Relaxed point defects in BaCaTi2O6 (Amm2)

Each is one defect in a periodic cell, named by the atoms that it adds and removes. Nearby atoms may have rearranged, and its site needn't be the most stable one. Unless it was free, the lattice is the bulk crystal's, which may come from another functional.

O in place of one Ba atom (Ba7Ca8O49Ti16, charge -4), loosely relaxed in r2SCAN:
80
Lattice="-7.7967 5.5806 -5.6348 -7.7967 5.5806 5.6348 7.7967 5.5806 -5.6348" pbc="T T T"
O 0.009 11.073 -8.497
Ti -1.962 11.102 -8.447
Ca -3.757 8.28 -8.337
Ca 4.004 8.252 -8.286
O -2.126 9.774 -7.122
O -1.928 12.529 -7.12
O -3.893 8.111 -5.852
O -3.91 13.755 -5.875
O 3.896 8.167 -5.826
Ba -0.016 5.61 -5.664
O 0.015 8.467 -5.735
Ti -5.799 8.328 -5.599
Ti -2.004 8.43 -5.578
Ti 2.052 8.42 -5.609
Ba -7.798 11.213 -5.629
Ti -5.783 14.038 -5.608
Ca -3.884 5.682 -5.461
Ca -3.791 11.324 -5.367
Ca 3.857 5.761 -5.307
O -2.138 9.872 -4.49
O -5.559 9.794 -4.385
O -1.955 7.038 -4.294
O 1.985 7.011 -4.338
O -5.785 7.051 -4.267
O -5.764 12.611 -4.303
O 5.514 4.047 -4.046
O -3.902 5.798 -2.998
O 0.01 5.488 -2.917
O 3.889 5.854 -2.914
Ba 0.105 8.318 -2.892
O -7.744 11.066 -2.919
O -0.024 11.052 -2.881
Ti -9.787 11.215 -2.854
O -3.821 11.328 -2.853
Ba -7.82 13.95 -2.897
Ti -5.81 5.549 -2.806
Ca -4.068 8.223 -2.777
Ba -7.809 8.33 -2.85
Ti -5.733 11.16 -2.766
Ti -2.007 5.604 -2.732
Ti 2.034 5.571 -2.728
Ca -11.564 8.317 -2.655
Ti -1.931 11.027 -2.409
O -2.149 9.131 -2.124
O -1.942 1.635 -1.601
O -5.655 4.129 -1.596
O 2.145 4.127 -1.572
O -2.157 4.182 -1.555
O -13.398 9.683 -1.581
O -9.898 9.728 -1.572
O -5.694 9.712 -1.574
O -5.818 6.924 -1.489
O 1.913 6.926 -1.466
O -9.715 12.523 -1.504
O -5.846 12.511 -1.499
O -1.943 6.819 -1.378
O -1.945 10.656 -0.526
O -3.853 8.254 -0.203
Ti -1.94 8.778 -0.191
O -7.766 8.465 -0.061
O -0.01 8.48 -0.092
Ti -1.935 2.716 0.02
O 0.025 2.94 -0.045
Ba -7.811 5.625 0.017
Ti -9.798 8.396 0.019
Ti -5.721 8.397 0.045
Ca -3.722 5.791 0.176
O -5.661 4.235 1.245
O -9.962 9.827 1.234
O -2.156 4.209 1.253
O -5.788 7.036 1.336
O -9.8 7.074 1.297
O -13.379 9.802 1.268
O -5.621 9.823 1.258
O -2.024 1.479 1.389
O -1.978 6.944 1.388
O -3.918 5.76 2.708
Ba -7.786 8.348 2.804
Ti -5.799 5.581 2.944
O -5.854 6.933 4.165

O in place of one Ba atom (Ba7Ca8O49Ti16, charge -1, atomic moments summing to 0.9 μB), loosely relaxed in r2SCAN:
80
Lattice="-7.7967 5.5806 -5.6348 -7.7967 5.5806 5.6348 7.7967 5.5806 -5.6348" pbc="T T T"
Ti -1.974 11.139 -8.439
Ca -3.847 8.398 -8.338
Ca 3.816 8.372 -8.346
Ca -3.919 13.936 -8.249
O 1.836 9.739 -7.21
O -1.871 9.766 -7.172
O -2.167 12.532 -7.153
O -5.641 12.461 -7.108
O -3.857 8.716 -5.878
O -7.323 7.026 -5.835
O -0.019 8.232 -5.721
Ti -5.616 8.307 -5.576
Ti -1.992 8.37 -5.574
Ti 1.946 8.365 -5.576
Ti -5.851 14.032 -5.58
Ca 3.892 5.447 -5.422
Ca -3.924 5.484 -5.443
Ca -3.896 11.188 -5.445
O -2.207 6.965 -4.365
O -5.858 9.753 -4.389
O 1.863 9.756 -4.361
O 2.194 7.004 -4.318
O 5.4 7.012 -4.297
O -1.917 9.727 -4.319
O -5.645 12.608 -4.291
O -2.144 12.554 -4.329
O -5.351 7.077 -4.199
O -3.886 10.938 -3.027
O -3.893 5.248 -2.911
O 3.876 5.276 -2.913
O -7.808 5.713 -2.909
O 0 5.655 -2.931
O -7.791 11.217 -2.897
Ba -7.812 13.939 -2.888
Ti -2.027 5.528 -2.751
Ti -5.825 5.559 -2.796
Ba -7.801 8.362 -2.826
Ba -0.011 8.363 -2.798
Ti -9.839 11.133 -2.803
Ti -5.763 11.148 -2.782
Ti 2.006 5.514 -2.738
Ti -1.969 11.147 -2.683
Ca -3.896 8.408 -2.613
O -5.818 9.727 -1.552
O 2.016 9.674 -1.565
O -1.863 4.147 -1.51
O 1.829 4.068 -1.536
O -5.637 6.911 -1.465
O -2.169 6.939 -1.531
O -9.78 9.747 -1.531
O -2.015 9.727 -1.516
O -13.121 12.472 -1.54
O -9.988 12.521 -1.549
O -5.625 12.51 -1.488
O -2.271 12.57 -1.505
O -3.989 3.172 -0.256
O -3.901 8.532 -0.155
O -0.006 8.237 -0.081
O -7.792 8.282 -0.096
O -11.705 8.537 -0.147
O -0.123 2.632 -0.001
Ti -2.248 2.744 0.045
Ba -7.814 5.594 -0.024
Ba 0.006 5.583 -0.025
Ti -5.786 8.346 0.046
Ti -9.839 8.354 0.037
Ba -7.808 11.117 -0.039
Ca -3.923 5.631 0.129
Ti -1.973 8.43 0.051
O -1.886 4.129 1.256
O -5.654 6.991 1.336
O -2.153 6.973 1.293
O -9.753 9.744 1.286
O -2.001 9.745 1.323
O -13.624 9.804 1.279
O -5.844 9.768 1.269
O -3.892 5.249 2.511
O -7.795 5.656 2.744
Ba -7.82 8.323 2.734
Ti -5.781 5.542 2.91

O in place of one Ba atom (Ba7Ca8O49Ti16, charge -3, atomic moments summing to 0.9 μB), loosely relaxed in r2SCAN:
80
Lattice="-7.7967 5.5806 -5.6348 -7.7967 5.5806 5.6348 7.7967 5.5806 -5.6348" pbc="T T T"
O 0.011 11.064 -8.493
Ti -1.967 11.125 -8.443
Ca -3.787 8.303 -8.292
Ca 3.974 8.297 -8.286
O -5.628 9.73 -7.194
O -2.152 9.816 -7.094
O -3.896 13.732 -5.853
O -3.885 8.132 -5.815
O 3.904 8.153 -5.826
Ba -0.014 5.614 -5.659
O 0.014 8.471 -5.73
Ti -5.808 8.323 -5.591
Ti -2.007 8.434 -5.562
Ti 2.048 8.419 -5.602
Ba -7.782 11.204 -5.632
Ti -5.77 14.028 -5.596
Ca -3.895 5.679 -5.448
Ca -3.813 11.281 -5.397
Ca 3.806 5.749 -5.345
O -5.582 9.788 -4.372
O -2.115 9.861 -4.429
O -5.787 7.039 -4.269
O -1.946 7.031 -4.297
O 1.97 7.015 -4.333
O 5.811 6.972 -4.33
O -5.791 12.611 -4.31
O -3.894 5.799 -2.99
O 3.897 5.849 -2.957
O 0.014 5.491 -2.907
Ba -7.806 8.338 -2.857
Ba 0.089 8.338 -2.858
O -7.76 11.072 -2.908
O -0.011 11.074 -2.895
O -3.834 11.364 -2.913
Ba -7.798 13.948 -2.876
Ti -5.819 5.554 -2.807
Ca -4.076 8.218 -2.752
Ti -9.79 11.213 -2.831
Ti -5.734 11.163 -2.769
Ti -2.008 5.602 -2.728
Ti 2.034 5.584 -2.731
Ca -11.589 8.331 -2.649
Ti -1.929 11.124 -2.547
O -2.173 9.222 -2.023
O -1.938 1.634 -1.648
O -5.646 4.14 -1.579
O -13.372 9.705 -1.571
O -5.666 9.726 -1.567
O -2.154 4.205 -1.51
O -5.827 6.936 -1.503
O 1.929 6.944 -1.475
O -9.726 6.983 -1.537
O -9.926 9.778 -1.535
O -5.836 12.512 -1.495
O -9.729 12.562 -1.529
O -1.929 6.859 -1.402
O -2.002 10.573 -0.644
O -3.867 8.207 -0.195
O 0.031 2.931 -0.062
O -7.781 8.472 -0.08
O -0.014 8.477 -0.074
Ti -1.939 8.615 -0.054
Ti -1.944 2.713 0.02
Ba -7.793 5.626 -0.003
Ti -9.788 8.388 0.038
Ti -5.729 8.386 0.046
Ca -3.752 5.743 0.179
O -5.646 4.229 1.255
O -2.145 4.155 1.297
O -1.954 6.949 1.319
O -9.761 7.021 1.282
O -5.815 7.027 1.327
O -13.362 9.79 1.285
O -9.959 9.792 1.276
O -5.629 9.814 1.26
O -2.249 9.586 1.579
O -3.904 5.784 2.655
Ba -7.76 8.364 2.799
Ti -5.787 5.59 2.937
O -5.812 6.955 4.15

O in place of one Ca atom (Ba8Ca7O49Ti16, charge -2), loosely relaxed in r2SCAN:
80
Lattice="-7.7967 5.5806 -5.6348 -7.7967 5.5806 5.6348 7.7967 5.5806 -5.6348" pbc="T T T"
O -0.029 11.088 -8.564
Ti -2.04 11.133 -8.441
Ca -3.909 8.244 -8.259
Ca 3.888 8.359 -8.301
Ca -3.909 13.849 -8.203
O -2.147 9.749 -7.212
O -2.022 12.52 -7.181
O 3.892 8.185 -5.873
O -3.906 8.298 -5.831
O -3.908 13.789 -5.751
O -0.007 8.435 -5.735
Ba -0.044 11.156 -5.672
Ti -5.763 8.307 -5.581
Ti -2.056 8.309 -5.585
Ti 1.998 8.382 -5.613
Ti -5.803 14.006 -5.578
Ca 3.887 5.635 -5.474
Ca -3.91 11.258 -5.467
O 1.959 6.984 -4.381
O 5.824 6.983 -4.383
O -5.646 9.757 -4.359
O -2.165 9.759 -4.363
O -5.83 12.532 -4.359
O -1.984 12.536 -4.359
O -1.96 7.025 -4.25
O -5.909 15.271 -4.297
O -5.85 7.024 -4.248
O -3.911 5.216 -3.398
O 3.89 5.797 -3.062
O -3.906 11.313 -3.002
O 0.015 5.505 -2.93
Ba -7.843 8.38 -2.859
Ba 0.025 8.379 -2.86
O -7.81 11.097 -2.925
O 0.001 11.098 -2.926
Ba -7.834 13.939 -2.871
Ti -5.832 5.608 -2.802
Ti -1.984 5.606 -2.805
Ti 2.021 5.553 -2.803
Ca -3.912 8.585 -2.783
Ti -5.818 11.195 -2.806
Ti -2.001 11.192 -2.81
Ti -9.843 11.148 -2.744
O -3.901 6.213 -2.336
O 2.135 4.168 -1.575
O -9.885 9.709 -1.576
O -5.673 9.783 -1.56
O -2.138 9.778 -1.566
O -5.841 12.572 -1.556
O -1.969 12.566 -1.557
O -5.673 4.213 -1.533
O -2.135 4.207 -1.539
O 2.007 6.94 -1.543
O -6.088 6.97 -1.482
O -1.722 6.964 -1.482
O -9.758 12.563 -1.536
O -3.906 8.091 -0.352
O -0.001 2.851 -0.101
O -7.797 8.442 -0.095
O -0.013 8.44 -0.095
Ti -2.019 2.798 0.019
Ba 0.024 5.571 -0.036
Ti -5.796 8.315 -0.024
Ti -2.022 8.311 -0.027
Ba -7.814 11.156 -0.046
Ba -0.003 11.156 -0.047
Ti -9.816 8.427 0.054
Ca -3.911 5.609 0.156
O -5.623 9.763 1.234
O -2.187 9.761 1.23
O -5.649 4.189 1.266
O -2.16 4.188 1.263
O -5.8 6.99 1.291
O -2.012 6.988 1.291
O -9.705 9.692 1.333
O -3.907 5.748 2.61
Ba -7.777 8.359 2.763
Ti -5.773 5.569 2.894
O -5.727 4.128 4.06
O -5.848 6.983 4.101

O in place of one Ca atom (Ba8Ca7O49Ti16, charge -4), loosely relaxed in r2SCAN:
80
Lattice="-7.7967 5.5806 -5.6348 -7.7967 5.5806 5.6348 7.7967 5.5806 -5.6348" pbc="T T T"
O -0.138 11.131 -8.527
Ti -2.014 11.099 -8.45
Ca -3.913 8.238 -8.253
Ca 3.895 8.173 -8.241
Ca -3.907 13.75 -8.224
O -5.625 9.731 -7.17
O -2.186 9.714 -7.192
O -5.707 12.522 -7.131
O -2.108 12.509 -7.121
O 3.89 8.249 -5.842
O -3.907 8.251 -5.824
O -0.026 8.433 -5.73
Ba -0.03 11.162 -5.732
O -3.908 13.864 -5.711
Ba 0.013 5.598 -5.647
Ba 7.765 5.594 -5.645
Ti -5.759 8.31 -5.582
Ti -2.063 8.311 -5.586
Ti 2.007 8.406 -5.607
Ti -5.802 14.03 -5.596
Ca -3.908 11.316 -5.518
Ca 3.881 5.4 -5.45
O 1.965 7.045 -4.36
O -2.156 9.769 -4.366
O -6.053 15.339 -4.357
O -5.809 7.002 -4.259
O -2 7.012 -4.253
O -5.653 9.754 -4.343
O -5.832 12.567 -4.345
O -3.904 4.628 -3.535
O 3.89 5.794 -3.118
O -3.905 11.314 -3.034
Ti -5.454 5.522 -2.91
Ti -2.355 5.525 -2.908
O 0.121 5.55 -2.892
O -7.788 11.09 -2.92
O -0.019 11.092 -2.924
Ba -7.821 13.993 -2.87
Ti 1.997 5.519 -2.811
Ba -7.817 8.312 -2.849
Ba 0 8.312 -2.848
Ca -3.916 8.606 -2.755
Ti -9.847 11.15 -2.764
Ti -5.833 11.196 -2.815
Ti -1.985 11.19 -2.816
O -3.905 6.426 -2.238
O -9.887 9.692 -1.617
O -2.148 9.8 -1.557
O -5.831 12.591 -1.562
O -5.687 4.237 -1.52
O -2.12 4.217 -1.537
O -5.657 9.822 -1.533
O -9.739 12.546 -1.535
O -1.981 12.573 -1.55
O -6.022 7.009 -1.428
O -1.787 6.992 -1.417
O -3.905 8.264 -0.176
O 0.017 2.85 -0.092
Ba 0.012 5.581 -0.094
Ti -5.827 8.265 -0.052
Ti -1.99 8.265 -0.052
O -7.811 8.44 -0.136
O 0.001 8.437 -0.137
Ti -2.034 2.824 0.027
Ti -9.816 8.45 0.04
Ca -3.913 5.654 0.054
O -2.123 4.245 1.239
O -1.981 1.479 1.288
O -5.687 4.233 1.253
O -9.775 6.999 1.299
O -5.85 6.998 1.317
O -1.961 7.01 1.329
O -9.557 9.766 1.269
O -5.69 9.788 1.278
O -2.121 9.804 1.255
O -3.907 5.792 2.582
Ba -7.792 8.411 2.768
Ti -5.773 5.569 2.872
O -5.728 4.119 4.027
O -5.867 6.976 4.092

O in place of one Ca atom (Ba8Ca7O49Ti16, charge -3, atomic moments summing to 0.9 μB), loosely relaxed in r2SCAN:
80
Lattice="-7.7967 5.5806 -5.6348 -7.7967 5.5806 5.6348 7.7967 5.5806 -5.6348" pbc="T T T"
O -0.097 11.132 -8.554
Ti -2.012 11.11 -8.444
Ca -3.91 8.238 -8.254
Ca 3.889 8.258 -8.287
Ca -3.908 13.769 -8.209
O -2.15 9.728 -7.198
O -2.087 12.521 -7.144
O 3.891 8.299 -5.883
O -3.906 8.291 -5.842
O -0.022 8.42 -5.724
Ba -0.032 11.155 -5.716
O -3.908 13.853 -5.685
Ti -5.758 8.32 -5.585
Ti -2.061 8.321 -5.587
Ti 2.003 8.389 -5.615
Ti -5.808 14.019 -5.584
Ca 3.885 5.476 -5.455
Ca -3.91 11.287 -5.499
O 2 7.019 -4.374
O -5.651 9.769 -4.359
O -2.16 9.774 -4.37
O -5.848 12.56 -4.354
O -1.964 12.563 -4.351
O -6.005 15.316 -4.322
O -5.798 7.025 -4.246
O -2.01 7.03 -4.243
O -3.907 4.896 -3.524
O 3.89 5.76 -3.082
O -3.906 11.342 -3.042
O 0.083 5.549 -2.919
Ti -5.63 5.574 -2.851
Ti -2.182 5.575 -2.851
Ba -7.832 8.336 -2.861
Ba 0.016 8.337 -2.862
O -7.796 11.098 -2.915
O -0.012 11.099 -2.917
Ba -7.827 13.976 -2.867
Ti 1.995 5.531 -2.808
Ti -5.818 11.193 -2.812
Ti -2 11.188 -2.814
Ca -3.914 8.536 -2.75
Ti -9.844 11.145 -2.749
O -3.904 6.266 -2.167
O -2.086 4.206 -1.553
O 2.136 4.155 -1.553
O -9.884 9.7 -1.592
O -5.654 9.807 -1.554
O -2.154 9.796 -1.565
O -5.823 12.583 -1.556
O -1.988 12.574 -1.553
O -5.723 4.215 -1.545
O 2.071 6.945 -1.512
O -6.048 7.003 -1.483
O -1.761 6.995 -1.477
O -9.749 12.557 -1.54
O -3.906 8.201 -0.258
O 0.012 2.838 -0.086
Ba 0.013 5.576 -0.078
O -7.802 8.439 -0.126
O -0.01 8.438 -0.125
Ti -2.027 2.807 0.017
Ti -5.814 8.283 -0.04
Ti -2.003 8.281 -0.039
Ba -7.797 11.174 -0.015
Ba -0.02 11.171 -0.016
Ca -3.911 5.577 0.145
Ti -9.809 8.439 0.052
O -2.144 9.777 1.242
O -2.015 1.443 1.264
O -5.687 4.215 1.258
O -2.123 4.218 1.251
O -5.828 6.988 1.294
O -1.984 6.991 1.3
O -9.606 9.74 1.309
O -5.668 9.77 1.252
O -3.907 5.772 2.593
Ba -7.785 8.394 2.769
Ti -5.773 5.565 2.888
O -5.731 4.12 4.045
O -5.858 6.981 4.093

O in place of one Ca atom (Ba8Ca7O49Ti16, charge +1, atomic moments summing to 0.9 μB), loosely relaxed in r2SCAN:
80
Lattice="-7.7967 5.5806 -5.6348 -7.7967 5.5806 5.6348 7.7967 5.5806 -5.6348" pbc="T T T"
O 0.042 11.129 -8.484
Ti -2.063 11.181 -8.379
Ca -3.921 8.172 -8.178
Ca 3.916 8.154 -8.198
O -2.134 9.823 -7.135
O -3.896 13.783 -5.871
O 3.887 8.177 -5.773
Ti -5.792 13.772 -5.792
O -3.911 8.425 -5.747
O 0.006 8.442 -5.744
Ti -2.039 8.304 -5.565
Ti 1.99 8.374 -5.564
Ba -0.028 11.17 -5.597
Ca 3.904 5.641 -5.474
Ti -5.774 8.34 -5.542
Ca -3.848 11.077 -5.444
O -4.262 4.883 -4.616
O -5.751 9.866 -4.402
O -1.936 6.993 -4.293
O 5.828 6.982 -4.337
O 1.934 7.052 -4.271
O -2.069 9.749 -4.3
O -2.045 12.529 -4.334
O -5.749 12.699 -4.259
O -5.857 7.12 -4.147
O -3.982 5.501 -3.423
O 3.877 5.805 -3
O -3.903 11.183 -2.951
Ba -0.032 8.378 -2.852
O 0.019 11.142 -2.898
O -7.826 11.17 -2.915
Ti 2.036 5.504 -2.824
Ti -1.902 5.561 -2.821
O -0.042 5.554 -2.821
Ba -7.844 8.424 -2.835
Ti -5.824 11.165 -2.776
Ti -1.989 11.153 -2.782
Ba -7.82 13.942 -2.835
Ti -5.935 5.693 -2.665
Ca -11.629 8.41 -2.699
Ti -9.836 11.162 -2.711
Ca -3.875 8.54 -2.628
O -5.617 4.166 -1.656
O 2.114 4.149 -1.602
O -2.237 6.936 -1.585
O 2.055 9.648 -1.625
O -5.773 9.734 -1.584
O -2.218 4.211 -1.534
O -9.762 6.99 -1.526
O -9.832 9.751 -1.526
O -2.023 9.778 -1.505
O -5.787 12.512 -1.477
O -2.015 12.545 -1.518
O -9.794 12.626 -1.545
O -5.606 6.92 -1.394
O 1.93 6.883 -1.442
O -3.908 8.526 -0.159
O -0.021 2.855 -0.093
O -7.749 8.366 -0.089
Ba -0.058 5.568 0.007
O 0.034 8.432 -0.048
Ba -7.839 11.169 -0.045
Ti -2.023 2.794 0.056
Ti -9.846 8.39 0.061
Ti -5.812 8.407 0.083
Ti -2.059 8.435 0.081
Ca -3.878 5.645 0.201
O -5.683 4.263 1.215
O -13.346 9.978 1.16
O -2.138 4.178 1.317
O -2.07 7.006 1.268
O -2.053 9.811 1.329
O -5.764 9.892 1.264
O -5.717 7.089 1.375
O -9.725 9.685 1.367
O -3.9 5.675 2.645
Ba -7.797 8.343 2.81
Ti -5.765 5.565 2.929
O -5.81 6.956 4.178
Ba -7.795 5.612 5.591

O in place of one Ti atom (Ba8Ca8O49Ti15, charge -2), loosely relaxed in r2SCAN:
80
Lattice="-7.7967 5.5806 -5.6348 -7.7967 5.5806 5.6348 7.7967 5.5806 -5.6348" pbc="T T T"
Ba 0.03 11.129 -11.195
O -0.348 11.228 -8.626
Ba 0.023 8.507 -8.468
Ti -2.109 11.176 -8.395
Ca -3.902 8.409 -8.251
O -5.557 12.562 -7.213
O -2.291 12.574 -7.152
O -2.025 9.772 -7.107
O 0.072 8.327 -5.754
O -3.895 8.615 -5.78
Ti -5.827 8.394 -5.586
Ti -2.044 8.388 -5.616
Ba -0.028 11.098 -5.644
Ti -5.807 13.916 -5.587
Ca 3.922 5.443 -5.494
Ti 2.015 8.311 -5.529
Ca -4.144 5.524 -5.357
Ca -3.891 11.08 -5.436
O 2.184 6.924 -4.392
O -2.076 7 -4.383
O 5.486 6.972 -4.375
O -5.601 7.129 -4.355
O -5.591 12.488 -4.383
O -2.139 12.512 -4.373
O -5.813 15.201 -4.352
O -1.932 9.74 -4.312
O 2.008 9.703 -4.259
O -5.891 9.82 -4.349
O -3.728 5.404 -3.162
O 3.82 5.211 -3.109
O -3.896 10.885 -2.964
O 0.072 5.677 -2.925
Ba -7.762 8.265 -2.853
O -7.809 11.289 -2.933
Ti -2.016 5.557 -2.803
Ti 2.004 5.561 -2.76
Ca -3.903 8.119 -2.809
Ba -0.009 8.374 -2.825
Ti -9.785 11.164 -2.763
Ti -5.786 11.153 -2.793
Ca -4.05 3.113 -2.727
Ti -2.044 11.138 -2.747
Ca -11.676 8.502 -2.598
O -6.01 5.784 -1.932
O -2.101 7.005 -1.553
O -9.917 12.592 -1.553
O -5.676 12.648 -1.594
O -1.943 4.189 -1.503
O 1.938 4.17 -1.534
O -9.672 9.751 -1.54
O -5.904 9.777 -1.532
O -1.889 9.802 -1.474
O -13.421 12.535 -1.466
O -2.147 12.546 -1.53
O -5.56 4.511 -1.396
O -5.212 6.853 -1.327
O -3.938 3.024 -0.269
O -3.924 8.611 -0.256
O -7.718 8.171 -0.157
O -0.032 2.677 -0.067
O 0.014 8.247 -0.07
O -11.661 8.655 -0.142
Ba -7.817 11.165 -0.053
Ti -2.068 2.766 0.018
Ba -0.032 5.562 -0.039
Ti -2.06 8.341 0.017
Ti -9.842 8.359 0.033
Ti -5.803 8.375 0.099
Ca -3.889 5.46 0.231
O -1.981 4.136 1.306
O -2.185 6.929 1.261
O -9.596 9.691 1.292
O -5.919 9.746 1.269
O -2.02 9.685 1.275
O -5.612 7.002 1.389
O -3.88 5.361 2.693
O -7.757 5.653 2.737
Ba -7.817 8.344 2.819
Ti -5.791 5.581 2.898
O -5.836 4.189 4.153

O in place of one Ti atom (Ba8Ca8O49Ti15, charge -4), loosely relaxed in r2SCAN:
80
Lattice="-7.7967 5.5806 -5.6348 -7.7967 5.5806 5.6348 7.7967 5.5806 -5.6348" pbc="T T T"
O -0.248 11.254 -8.59
Ba 0.021 8.454 -8.525
Ca 3.604 8.574 -8.359
Ti -2.04 11.148 -8.445
Ca -3.938 8.443 -8.278
Ca -3.989 13.982 -8.32
O -2.271 12.569 -7.21
O 1.882 9.494 -7.102
O -1.947 9.747 -7.146
O -5.538 12.384 -7.061
O -3.884 8.719 -5.86
Ba 0 11.094 -5.805
O -0.041 8.206 -5.693
Ti 1.987 8.441 -5.659
Ti -5.81 13.95 -5.672
Ti -5.781 8.39 -5.627
Ti -2.033 8.383 -5.637
Ba -7.749 16.699 -5.604
Ca 3.779 5.561 -5.491
Ca -3.948 11.164 -5.507
Ca -4.129 5.549 -5.241
O -5.826 15.273 -4.474
O 5.575 6.897 -4.426
O -2.26 6.956 -4.39
O -5.883 9.878 -4.436
O -2.153 12.487 -4.427
O -5.49 7.215 -4.33
O -1.901 9.71 -4.325
O 2.212 7.025 -4.198
O -5.561 12.611 -4.248
O 3.863 5.214 -3.083
O -3.878 10.831 -3.011
O -3.825 5.268 -2.94
Ti 1.998 5.551 -2.859
O 0.031 5.677 -2.926
Ba -7.771 8.285 -2.902
Ba 0.007 8.356 -2.887
O -7.801 11.301 -2.946
Ti -2.099 5.554 -2.797
Ca -3.872 8.341 -2.819
Ti -9.807 11.138 -2.785
Ti -2.017 11.147 -2.803
Ti -5.789 11.15 -2.804
O 1.914 4.058 -1.65
O -5.639 7.274 -1.738
O -2.178 7.026 -1.579
O 1.95 9.62 -1.613
O -5.943 9.781 -1.575
O -9.975 12.563 -1.591
O -2.15 12.573 -1.603
O -9.653 9.756 -1.542
O -1.856 9.806 -1.519
O -1.899 4.226 -1.439
O -5.577 12.426 -1.427
O -13.34 12.338 -1.305
O -5.427 6.525 -0.547
O -3.868 2.968 -0.165
O -11.661 8.616 -0.2
O -3.898 8.73 -0.248
O 0.009 2.63 -0.104
Ba 0.017 5.575 -0.084
O -7.754 8.196 -0.107
O 0.016 8.23 -0.117
Ba -7.823 11.154 -0.055
Ti -2.01 2.722 -0.005
Ti -9.844 8.358 -0.001
Ti -5.784 8.356 -0.015
Ti -2.07 8.36 -0.004
Ca -3.662 5.311 0.123
O -2.185 6.907 1.2
O -5.911 9.857 1.173
O -1.887 4.098 1.292
O -5.858 4.248 1.256
O -9.689 9.708 1.286
O -1.94 9.666 1.29
O -5.593 7.228 1.731
O -3.866 5.251 2.583
O -7.753 5.679 2.715
Ti -5.764 5.648 2.818
Ba -7.831 8.373 2.752

O in place of one Ti atom (Ba8Ca8O49Ti15, charge -1, atomic moments summing to 0.9 μB), loosely relaxed in r2SCAN:
80
Lattice="-7.7967 5.5806 -5.6348 -7.7967 5.5806 5.6348 7.7967 5.5806 -5.6348" pbc="T T T"
Ba 0.013 11.139 -11.19
O -0.313 11.265 -8.556
Ba 0.022 8.484 -8.492
Ti -2.103 11.177 -8.382
Ca -3.883 8.407 -8.248
O -5.546 12.549 -7.184
O -2.008 9.753 -7.112
O -2.318 12.553 -7.123
O -3.899 8.618 -5.811
O 0.09 8.324 -5.745
Ti -5.818 8.386 -5.574
Ti -2.07 8.371 -5.61
Ba -0.068 11.13 -5.619
Ti -5.801 13.944 -5.589
Ca 3.952 5.433 -5.468
Ti 2.043 8.281 -5.517
Ca -3.902 11.114 -5.468
Ca -4.103 5.516 -5.259
O 2.23 6.929 -4.368
O -2.163 6.968 -4.359
O 5.479 6.996 -4.36
O -5.89 15.249 -4.4
O -5.554 7.135 -4.344
O -1.956 9.723 -4.3
O 2.004 9.715 -4.307
O -5.862 9.824 -4.335
O -5.602 12.529 -4.349
O -2.157 12.547 -4.335
O -3.715 5.112 -3.082
O 3.827 5.203 -3.085
O -3.898 10.939 -2.976
O 0.082 5.696 -2.921
Ba -7.774 8.3 -2.874
O -7.801 11.27 -2.913
Ca -3.901 2.793 -2.768
Ti -2.039 5.533 -2.78
Ba -0.021 8.366 -2.829
Ti -9.794 11.166 -2.757
Ti -5.799 11.159 -2.801
Ti -2.017 11.153 -2.75
Ti 2.007 5.563 -2.734
Ca -3.864 8.413 -2.744
Ca -11.678 8.493 -2.588
O -5.808 5.751 -2.194
O -5.666 12.641 -1.572
O -1.833 4.18 -1.471
O 1.93 4.18 -1.516
O -5.764 4.626 -1.467
O -5.258 6.804 -1.475
O -2.183 6.973 -1.543
O -9.697 9.742 -1.542
O 1.952 9.749 -1.524
O -5.863 9.76 -1.536
O -1.962 9.781 -1.496
O -13.448 12.541 -1.49
O -2.166 12.55 -1.521
O -9.904 12.577 -1.531
O -3.943 3.107 -0.343
O -7.732 8.182 -0.183
O -3.945 8.55 -0.226
O -0.027 8.245 -0.107
O -11.668 8.661 -0.102
O -0.028 2.669 -0.041
Ti -2.066 2.805 0.02
Ba -0.019 5.575 -0.021
Ti -2.039 8.332 0.026
Ti -9.825 8.382 0.03
Ba -7.813 11.175 -0.048
Ti -5.818 8.405 0.111
Ca -3.88 5.497 0.242
O -2 4.159 1.309
O -2.172 6.946 1.291
O -5.648 6.973 1.326
O -9.552 9.701 1.277
O -5.926 9.74 1.286
O -2.011 9.707 1.265
O -3.888 5.389 2.688
O -7.795 5.641 2.748
Ba -7.802 8.339 2.817
Ti -5.784 5.577 2.892
